Relaxed structures from a DFT study of these cases:
- the (0001) surface of WAl5 (P6322)
- the (10-10) surface of WAl5 (P6322)
- the (10-11) surface of WAl5 (P6322)
- the (10-12) surface of WAl5 (P6322)

They can include metastable forms and reference structures, such as a clean host or a free molecule. Learned potentials proposed many of the starting structures, and made any amorphous part.

A slab (Al44W10), relaxed in rev-vdW-DF2 with the first 10 atoms held:
54
Lattice="4.9037 0 0 0 12.2755 0 0 0 27" pbc="T T F"
Al 0.83 2.562 11.605
Al 1.622 8.699 11.605
W 0 5.126 12.132
Al 2.452 11.264 12.132
Al 3.244 1.567 12.643
Al 4.111 7.705 12.643
Al 2.452 4.146 13.154
W 0 10.284 13.154
Al 0.83 0.573 13.681
Al 1.622 6.71 13.681
Al 2.369 4.445 6.049
Al 4.574 1.463 6.313
W 4.837 11.066 6.283
Al 3.488 7.067 6.459
Al 2.399 9.793 6.808
W 4.848 3.966 7.161
Al 1.905 0.132 7.337
Al 0.984 6.462 7.405
Al 4.851 8.96 7.94
Al 2.448 2.801 8.04
Al 3.257 5.472 8.618
Al 4.117 11.636 8.6
Al 0.034 1.93 9.022
W 2.429 8.042 9.103
Al 1.635 10.619 9.462
Al 0.81 4.537 9.587
Al 0 7.109 10.048
W 2.467 0.923 10.073
Al 3.291 3.507 10.594
Al 4.083 9.647 10.585
Al 2.451 6.11 11.128
Al 0.029 12.218 11.101
Al 0.03 3.191 14.185
Al 2.451 9.3 14.159
Al 4.084 5.763 14.701
Al 3.292 11.902 14.693
W 2.468 2.211 15.214
Al 0.001 8.301 15.238
Al 0.811 10.873 15.699
Al 1.635 4.791 15.824
W 2.429 7.368 16.183
Al 0.036 1.204 16.264
Al 4.116 3.774 16.687
Al 3.258 9.937 16.669
Al 2.449 0.333 17.247
Al 4.851 6.45 17.346
Al 0.985 8.948 17.881
Al 1.906 3.002 17.951
W 4.851 11.444 18.124
Al 2.398 5.617 18.479
Al 3.488 8.342 18.829
Al 4.574 1.672 18.973
W 4.836 4.344 19.004
Al 2.372 10.965 19.238

A slab (Al42W8), relaxed in rev-vdW-DF2 with the first 10 atoms held:
50
Lattice="4.9037 0 0 0 12.2755 0 0 0 26" pbc="T T F"
Al 0.83 2.562 11.095
Al 1.622 8.699 11.095
W 0 5.126 11.621
Al 2.452 11.264 11.621
Al 3.244 1.567 12.132
Al 4.111 7.705 12.132
Al 2.452 4.146 12.643
W 0 10.284 12.643
Al 0.83 0.573 13.17
Al 1.622 6.71 13.17
Al 3.465 7.324 5.895
Al 4.178 1.521 5.97
Al 2.603 9.751 6.453
Al 1.792 0.241 6.772
W 4.84 3.983 6.755
Al 0.97 6.47 6.882
Al 2.393 3.025 7.413
Al 0.009 8.934 7.641
Al 4.199 11.638 7.831
Al 3.244 5.575 8.006
Al 0.094 1.942 8.493
W 2.423 8.049 8.674
Al 1.725 10.664 8.944
Al 0.813 4.569 9.09
W 2.514 0.944 9.513
Al 4.9 7.069 9.603
Al 3.31 3.522 10.033
Al 4.071 9.65 10.117
Al 0.028 12.24 10.548
Al 2.464 6.095 10.613
Al 0.028 3.17 13.717
Al 2.464 9.314 13.651
Al 4.071 5.759 14.147
Al 3.31 11.888 14.231
Al 4.9 8.341 14.661
W 2.514 2.191 14.751
Al 0.813 10.841 15.174
Al 1.725 4.746 15.32
W 2.423 7.361 15.59
Al 0.094 1.192 15.771
Al 3.244 9.835 16.258
Al 4.199 3.772 16.433
Al 0.009 6.476 16.623
Al 2.393 0.109 16.851
Al 0.969 8.94 17.383
Al 1.792 2.893 17.493
W 4.84 11.427 17.51
Al 2.603 5.659 17.811
Al 4.178 1.613 18.294
Al 3.465 8.086 18.369

A slab (Al48W10), relaxed in rev-vdW-DF2 with the first 10 atoms held:
58
Lattice="4.9037 0 0 0 12.2755 0 0 0 28" pbc="T T F"
W 2.452 0.947 12.132
Al 0 7.085 12.132
Al 3.282 3.511 12.659
Al 4.074 9.649 12.659
Al 2.452 6.105 13.154
Al 0 12.243 13.154
Al 0.83 2.562 13.65
Al 1.622 8.699 13.65
W 0 5.126 14.176
Al 2.452 11.264 14.176
Al 0.005 0.591 6.093
W 2.561 6.801 6.231
Al 4.04 3.235 6.436
Al 3.353 9.268 6.462
Al 0.098 5.79 6.859
Al 2.363 11.869 7.141
Al 0.835 8.459 7.256
Al 1.612 2.364 7.472
Al 2.503 4.841 7.967
W 4.81 11.006 8.011
Al 4.037 1.341 8.573
Al 3.337 7.406 8.57
W 0.024 3.888 9.095
Al 2.41 9.963 9.066
Al 0.882 6.475 9.495
Al 1.571 0.33 9.613
Al 0.016 8.994 10.04
Al 2.438 2.938 10.101
Al 3.29 5.5 10.576
Al 4.047 11.609 10.572
Al 4.891 1.93 11.114
W 2.456 8.064 11.127
Al 0.796 4.526 11.614
Al 1.64 10.641 11.624
Al 3.248 1.547 14.694
Al 4.092 7.707 14.684
Al 2.439 4.143 15.195
W 0.004 10.284 15.182
Al 0.838 0.573 15.733
Al 1.595 6.739 15.737
Al 4.89 3.135 16.208
Al 2.468 9.354 16.268
Al 4.023 5.743 16.696
Al 3.334 11.873 16.814
W 2.476 2.185 17.214
Al 4.862 8.385 17.242
Al 1.586 4.731 17.736
Al 0.885 10.942 17.738
Al 0.052 1.231 18.341
W 2.358 7.342 18.297
Al 4.065 3.709 18.836
Al 3.287 9.889 19.053
Al 4.815 6.479 19.167
Al 2.55 0.283 19.449
Al 0.902 9.08 19.846
Al 1.588 2.838 19.873
W 0.109 11.547 20.077
Al 2.457 5.482 20.215
